Relaxed crystal structures

GdVO4 (I41/a), relaxed in r2SCAN:
{"group": "I4_1/a", "origin": 2, "cell": {"a": 5.071, "c": 11.374}, "sites": [["Gd", "4b", 0, 0.25, 0.625], ["V", "4a", 0, 0.25, 0.125], ["O", "16f", 0.1409, -0.0016, 0.2048]]}

CeGdO3F (Cmme), relaxed in r2SCAN:
{"group": "Cmme", "cell": {"a": 7.845, "b": 7.622, "c": 5.463}, "sites": [["Gd", "4c", 0, 0, 0], ["Ce", "4f", 0.25, 0.25, 0.5], ["F", "4g", 0, 0.25, 0.2383], ["O", "4g", 0, 0.25, 0.7298], ["O", "8l", 0.25, 0, 0.2545]]}
